Relaxed point defects in GaAl6Cu7O14 (P63/m)

Each is one defect in a periodic cell, named by the atoms that it adds and removes. Nearby atoms may have rearranged, and its site needn't be the most stable one. Unless it was free, the lattice is the bulk crystal's, which may come from another functional.

N in place of one O atom (Al36Cu42Ga6NO83, charge -1), loosely relaxed in r2SCAN:
168
Lattice="0 0 11.315 11.3617 6.5597 0 0 13.1193 0" pbc="T T T"
Al 8.639 7.5 0
Al 0.549 10.308 0.003
Al 9.191 17.805 0.002
Ga 0.017 0.056 0.119
Al 2.142 1.876 0.06
Al 10.831 9.359 0.058
O 3.796 10.924 0.949
O 2.737 3.472 0.964
O 7.563 4.368 0.951
O 4.913 5.27 0.963
O 2.107 6.243 0.963
O 9.625 6.216 0.994
O 7.011 7.189 0.953
O 4.344 8.179 0.961
O 1.626 9.044 0.954
O 9.149 9.063 0.968
O 6.488 10.002 0.952
O 11.36 10.976 0.959
O 1.151 11.779 0.993
O 8.694 11.834 0.97
O 5.903 12.791 0.965
O 3.282 13.726 0.968
O 10.813 13.758 0.954
O 8.133 14.742 0.967
O 5.418 15.612 0.958
O 10.282 16.557 0.966
N 0.554 1.613 1.056
Cu 2.697 3.431 2.827
Cu 0.006 4.362 2.828
Cu 7.575 4.375 2.821
Cu 4.896 5.274 2.815
Cu 2.118 6.233 2.815
Cu 9.682 6.243 2.844
Cu 7.032 7.188 2.817
Cu 4.339 8.163 2.813
Cu 9.199 9.049 2.832
Cu 1.619 9.058 2.818
Cu 6.498 9.997 2.815
Cu 3.787 10.935 2.818
Cu 1.125 11.835 2.844
Cu 8.69 11.836 2.822
Cu 5.908 12.799 2.818
Cu 3.237 13.744 2.832
Cu 10.818 13.746 2.818
Cu 8.128 14.724 2.819
Cu 5.405 15.613 2.821
Cu 10.284 16.562 2.83
Cu 0.55 1.589 2.858
O 0.557 1.617 4.725
O 2.709 3.434 4.7
O 4.911 5.263 4.672
O 2.102 6.233 4.673
O 9.682 6.232 4.701
O 7.03 7.187 4.687
O 4.345 8.18 4.669
O 1.62 9.054 4.688
O 9.2 9.052 4.703
O 6.499 10.001 4.683
O 3.786 10.935 4.693
O 11.359 10.929 4.706
O 1.12 11.826 4.7
O 8.699 11.824 4.68
O 5.892 12.795 4.675
O 3.238 13.748 4.703
O 10.812 13.747 4.687
O 8.134 14.74 4.676
O 5.41 15.61 4.691
O 10.285 16.562 4.699
O 7.577 17.491 4.695
Al 6.507 5.62 5.649
Ga 3.786 6.558 5.643
Al 1.064 7.499 5.646
Al 5.961 8.447 5.643
Al 3.238 9.385 5.648
Al 5.402 11.233 5.648
Ga 0.001 0.003 5.68
Al 2.169 1.885 5.672
Al 4.333 3.732 5.652
Al 1.613 4.671 5.656
Al 8.642 7.499 5.66
Al 10.816 9.381 5.675
Al 0.546 10.296 5.663
Al 8.123 10.293 5.654
Al 2.72 12.182 5.663
Al 10.295 12.179 5.656
Ga 7.574 13.119 5.65
Al 4.853 14.058 5.655
Al 9.747 15.006 5.653
Al 7.027 15.945 5.653
Al 9.189 17.793 5.667
O 3.79 2.187 6.624
O 1.08 3.13 6.637
O 5.95 4.067 6.614
O 3.23 4.943 6.623
O 0.548 5.936 6.614
O 8.114 5.93 6.62
O 5.467 6.886 6.618
O 2.664 7.852 6.619
O -0.001 8.744 6.614
O 7.568 8.747 6.61
O 4.863 9.678 6.607
O 2.168 10.622 6.619
O 9.736 10.629 6.63
O 7.015 11.499 6.625
O 4.339 12.488 6.616
O 9.256 13.446 6.627
O 6.452 14.414 6.627
O 8.649 16.237 6.621
O 10.227 7.854 6.652
O 1.691 13.439 6.653
O 10.801 18.056 6.655
Cu 3.777 2.184 8.502
Cu 1.084 3.14 8.5
Cu 5.948 4.063 8.478
Cu 3.233 4.962 8.476
Cu 0.544 5.937 8.478
Cu 8.11 5.933 8.484
Cu 5.447 6.881 8.471
Cu 2.676 7.841 8.472
Cu 10.227 7.838 8.505
Cu 7.568 8.746 8.479
Cu -0.001 8.754 8.484
Cu 4.866 9.681 8.472
Cu 2.169 10.622 8.483
Cu 9.745 10.617 8.502
Cu 7.024 11.515 8.478
Cu 4.335 12.488 8.481
Cu 1.679 13.426 8.506
Cu 9.241 13.443 8.481
Cu 6.461 14.401 8.48
Cu 8.655 16.247 8.486
Cu 10.815 18.103 8.52
O 1.084 3.144 10.347
O 5.947 4.066 10.342
O 3.232 4.949 10.326
O 0.548 5.946 10.339
O 8.107 5.928 10.344
O 5.464 6.885 10.324
O 2.664 7.856 10.324
O 10.2 7.855 10.338
O 7.559 8.748 10.345
O 4.863 9.677 10.336
O 2.17 10.618 10.343
O 7.018 11.499 10.33
O 4.348 12.483 10.341
O 1.711 13.423 10.338
O 9.259 13.451 10.333
O 6.454 14.414 10.333
O 8.653 16.247 10.349
O 3.782 2.184 10.368
O -0.001 8.758 10.351
O 9.742 10.625 10.364
O 10.811 18.091 10.374
Al 4.329 3.733 11.31
Al 1.612 4.671 11.31
Al 6.504 5.622 11.306
Ga 3.785 6.559 11.304
Al 1.067 7.502 11.306
Al 5.957 8.447 11.303
Al 3.239 9.385 11.304
Al 8.123 10.293 11.31
Al 5.402 11.231 11.304
Al 2.721 12.182 11.312
Al 10.298 12.181 11.308
Ga 7.577 13.119 11.309
Al 4.852 14.056 11.312
Al 9.748 15.013 11.314
Al 7.025 15.947 11.309

N in place of one O atom (Al36Cu42Ga6NO83, charge +1), loosely relaxed in r2SCAN:
168
Lattice="0 0 11.315 11.3617 6.5597 0 0 13.1193 0" pbc="T T T"
Al 0.549 10.302 0.004
Al 2.72 12.178 -0.001
Al 9.187 17.801 0.002
Ga 0.013 0.045 0.107
Al 2.15 1.875 0.053
Al 10.824 9.362 0.051
O 2.734 3.467 0.967
O 7.563 4.367 0.955
O 4.912 5.268 0.966
O 2.105 6.239 0.967
O 9.628 6.215 0.998
O 7.011 7.188 0.957
O 4.343 8.178 0.965
O 1.624 9.042 0.961
O 9.153 9.06 0.972
O 6.489 10 0.953
O 3.794 10.923 0.953
O 11.359 10.969 0.962
O 1.146 11.781 0.998
O 8.694 11.831 0.971
O 5.9 12.789 0.967
O 3.278 13.727 0.971
O 10.812 13.754 0.958
O 8.133 14.74 0.969
O 5.416 15.612 0.961
O 10.282 16.557 0.969
N 0.555 1.61 1.057
Cu 2.701 3.432 2.824
Cu 0.002 4.363 2.825
Cu 7.572 4.37 2.821
Cu 4.898 5.275 2.815
Cu 2.116 6.235 2.815
Cu 9.672 6.237 2.843
Cu 7.03 7.192 2.816
Cu 4.341 8.168 2.813
Cu 9.197 9.05 2.829
Cu 1.618 9.054 2.82
Cu 6.496 9.998 2.813
Cu 3.785 10.933 2.819
Cu 1.127 11.828 2.844
Cu 8.689 11.836 2.82
Cu 5.91 12.797 2.816
Cu 3.239 13.739 2.83
Cu 10.819 13.747 2.818
Cu 8.13 14.722 2.819
Cu 5.406 15.608 2.819
Cu 10.284 16.561 2.831
Cu 0.555 1.605 2.851
O 0.558 1.616 4.715
O 2.707 3.432 4.69
O -0.001 4.366 4.697
O 4.91 5.261 4.668
O 2.102 6.231 4.668
O 9.684 6.234 4.694
O 7.03 7.186 4.681
O 4.345 8.181 4.667
O 9.204 9.05 4.695
O 1.619 9.055 4.685
O 6.5 10 4.68
O 3.783 10.935 4.689
O 1.119 11.828 4.696
O 8.7 11.823 4.673
O 5.891 12.795 4.671
O 3.236 13.749 4.697
O 10.813 13.747 4.683
O 8.134 14.739 4.672
O 5.408 15.61 4.684
O 10.286 16.563 4.696
O 7.577 17.492 4.692
Al 6.507 5.62 5.649
Ga 3.787 6.558 5.643
Al 1.066 7.499 5.647
Al 5.961 8.448 5.643
Al 3.239 9.385 5.649
Al 5.402 11.233 5.647
Ga 0.001 0 5.684
Al 2.171 1.885 5.673
Al 4.334 3.732 5.65
Al 1.614 4.671 5.655
Al 8.641 7.499 5.659
Al 10.816 9.383 5.675
Al 0.546 10.296 5.664
Al 8.123 10.294 5.652
Al 2.72 12.181 5.663
Al 10.295 12.179 5.654
Ga 7.574 13.119 5.65
Al 4.854 14.057 5.654
Al 9.747 15.005 5.653
Al 7.027 15.944 5.652
Al 9.189 17.792 5.666
O 3.79 2.187 6.624
O 1.08 3.127 6.636
O 5.95 4.067 6.615
O 3.23 4.94 6.623
O 0.548 5.933 6.613
O 8.116 5.931 6.62
O 5.469 6.886 6.618
O 2.665 7.851 6.62
O 0 8.744 6.615
O 7.571 8.747 6.609
O 4.864 9.679 6.609
O 2.167 10.623 6.622
O 9.737 10.629 6.628
O 7.016 11.499 6.625
O 4.338 12.49 6.617
O 9.257 13.445 6.627
O 6.452 14.414 6.627
O 8.649 16.237 6.622
O 10.231 7.854 6.651
O 1.69 13.441 6.654
O 10.801 18.057 6.658
Cu 3.779 2.185 8.499
Cu 1.083 3.139 8.5
Cu 5.95 4.064 8.477
Cu 3.23 4.956 8.475
Cu 0.544 5.933 8.477
Cu 8.112 5.935 8.483
Cu 5.449 6.881 8.47
Cu 2.674 7.84 8.472
Cu 10.223 7.842 8.505
Cu 7.568 8.744 8.478
Cu 0.001 8.751 8.484
Cu 4.866 9.68 8.472
Cu 2.169 10.622 8.485
Cu 9.745 10.616 8.499
Cu 7.019 11.511 8.476
Cu 4.333 12.485 8.48
Cu 1.69 13.423 8.506
Cu 9.243 13.441 8.479
Cu 6.46 14.401 8.479
Cu 8.653 16.244 8.485
Cu 10.809 18.094 8.52
O 1.082 3.136 10.349
O 5.947 4.064 10.338
O 3.23 4.944 10.325
O 0.547 5.942 10.338
O 8.109 5.928 10.343
O 5.464 6.884 10.322
O 2.662 7.852 10.324
O 10.207 7.852 10.339
O 7.561 8.745 10.343
O 4.859 9.676 10.335
O 2.166 10.619 10.343
O 7.018 11.497 10.326
O 4.343 12.483 10.34
O 1.704 13.426 10.339
O 9.257 13.449 10.331
O 6.452 14.415 10.33
O 8.653 16.244 10.346
O 3.781 2.183 10.364
O 9.741 10.623 10.36
O 11.359 15.315 10.35
O 10.809 18.088 10.372
Al 4.331 3.733 11.308
Al 1.612 4.672 11.308
Al 6.503 5.62 11.306
Ga 3.785 6.558 11.303
Al 1.065 7.501 11.307
Al 8.637 7.498 11.314
Al 5.955 8.446 11.303
Al 3.237 9.382 11.304
Al 8.12 10.292 11.308
Al 5.401 11.23 11.303
Al 10.296 12.18 11.307
Ga 7.574 13.118 11.307
Al 4.854 14.054 11.311
Al 9.748 15.01 11.313
Al 7.025 15.946 11.308

N in place of one O atom (Al36Cu42Ga6NO83, atomic moments summing to 1.1 μB), loosely relaxed in r2SCAN:
168
Lattice="0 0 11.315 11.3617 6.5597 0 0 13.1193 0" pbc="T T T"
Al 0.55 10.306 0.002
Al 9.191 17.804 0.001
Ga 0.018 0.049 0.108
Al 2.149 1.879 0.053
Al 10.83 9.368 0.052
O 2.737 3.471 0.97
O 0 4.415 0.965
O 7.565 4.371 0.954
O 4.915 5.272 0.967
O 2.108 6.242 0.965
O 9.631 6.22 0.997
O 7.014 7.19 0.957
O 4.346 8.18 0.963
O 1.628 9.046 0.957
O 9.157 9.062 0.972
O 6.491 10.003 0.952
O 3.796 10.926 0.951
O 1.15 11.783 0.997
O 8.697 11.834 0.971
O 5.904 12.792 0.968
O 3.28 13.731 0.974
O 10.815 13.758 0.956
O 8.135 14.743 0.968
O 5.416 15.614 0.961
O 10.283 16.559 0.967
N 0.556 1.614 1.059
Cu 2.699 3.433 2.826
Cu 0.003 4.366 2.826
Cu 7.575 4.372 2.82
Cu 4.899 5.279 2.815
Cu 2.118 6.239 2.813
Cu 9.674 6.239 2.841
Cu 7.031 7.192 2.816
Cu 4.341 8.168 2.812
Cu 1.62 9.055 2.817
Cu 9.198 9.051 2.829
Cu 6.497 10 2.813
Cu 3.788 10.934 2.817
Cu 1.128 11.827 2.842
Cu 8.689 11.839 2.819
Cu 5.913 12.798 2.817
Cu 3.239 13.741 2.831
Cu 10.819 13.749 2.816
Cu 8.13 14.722 2.817
Cu 5.408 15.611 2.821
Cu 10.285 16.561 2.828
Cu 0.557 1.608 2.852
O 0.559 1.617 4.714
O 2.707 3.432 4.691
O 0 4.366 4.697
O 4.911 5.263 4.669
O 2.102 6.231 4.666
O 9.686 6.235 4.691
O 7.032 7.188 4.681
O 4.346 8.18 4.665
O 9.205 9.05 4.694
O 1.62 9.055 4.683
O 6.502 10.001 4.68
O 3.785 10.935 4.688
O 1.119 11.83 4.693
O 8.701 11.824 4.673
O 5.892 12.795 4.672
O 3.235 13.75 4.697
O 10.814 13.747 4.682
O 8.134 14.739 4.671
O 5.408 15.61 4.685
O 10.286 16.563 4.694
O 7.579 17.492 4.691
Al 6.508 5.62 5.649
Ga 3.785 6.559 5.644
Al 1.066 7.498 5.645
Al 5.962 8.448 5.642
Al 3.239 9.384 5.647
Al 5.402 11.233 5.647
Ga 0.001 -0.001 5.684
Al 2.171 1.885 5.675
Al 4.334 3.733 5.651
Al 1.614 4.673 5.656
Al 8.643 7.499 5.66
Al 10.815 9.384 5.677
Al 0.546 10.296 5.661
Al 8.125 10.294 5.652
Al 2.72 12.181 5.662
Al 10.295 12.179 5.654
Ga 7.575 13.119 5.651
Al 4.854 14.057 5.654
Al 9.747 15.005 5.651
Al 7.029 15.944 5.651
Al 9.191 17.793 5.665
O 3.791 2.188 6.621
O 1.08 3.128 6.631
O 5.951 4.067 6.611
O 3.23 4.941 6.62
O 0.547 5.935 6.609
O 8.117 5.931 6.616
O 5.469 6.886 6.614
O 2.664 7.853 6.616
O 10.231 7.854 6.648
O 0 8.744 6.609
O 7.571 8.747 6.605
O 4.864 9.679 6.604
O 2.167 10.622 6.616
O 9.737 10.63 6.626
O 7.016 11.499 6.621
O 4.338 12.49 6.613
O 1.69 13.44 6.649
O 9.257 13.446 6.624
O 6.452 14.415 6.624
O 8.651 16.238 6.617
O 10.801 18.056 6.654
Cu 3.78 2.187 8.502
Cu 1.084 3.142 8.5
Cu 5.951 4.066 8.477
Cu 3.233 4.962 8.475
Cu 0.545 5.937 8.476
Cu 8.113 5.935 8.483
Cu 5.45 6.883 8.469
Cu 2.677 7.841 8.47
Cu 10.229 7.84 8.506
Cu 7.57 8.746 8.477
Cu 0.002 8.752 8.481
Cu 4.867 9.681 8.471
Cu 2.171 10.622 8.483
Cu 9.745 10.619 8.5
Cu 7.023 11.514 8.476
Cu 4.336 12.487 8.48
Cu 1.685 13.424 8.506
Cu 9.243 13.442 8.479
Cu 6.463 14.402 8.479
Cu 8.656 16.246 8.484
Cu 10.813 18.099 8.519
O 5.949 4.067 10.342
O 3.232 4.948 10.328
O 0.55 5.945 10.341
O 8.112 5.93 10.346
O 5.467 6.886 10.324
O 2.665 7.856 10.325
O 10.209 7.857 10.346
O 7.564 8.749 10.346
O 4.864 9.679 10.337
O 2.17 10.622 10.347
O 7.021 11.5 10.329
O 4.345 12.486 10.343
O 1.708 13.429 10.342
O 9.259 13.451 10.334
O 6.454 14.417 10.333
O 8.654 16.247 10.349
O 3.781 2.186 10.373
O 1.085 3.141 10.351
O 0 8.759 10.352
O 9.744 10.626 10.365
O 10.811 18.092 10.375
Al 4.332 3.738 11.31
Al 1.614 4.674 11.308
Al 6.505 5.624 11.305
Ga 3.788 6.561 11.301
Al 1.068 7.504 11.305
Al 8.638 7.502 11.313
Al 5.959 8.448 11.301
Al 3.241 9.385 11.302
Al 8.123 10.294 11.309
Al 5.404 11.233 11.303
Al 2.723 12.182 11.314
Al 10.299 12.183 11.307
Ga 7.577 13.12 11.307
Al 4.856 14.055 11.312
Al 9.75 15.013 11.312
Al 7.027 15.949 11.308
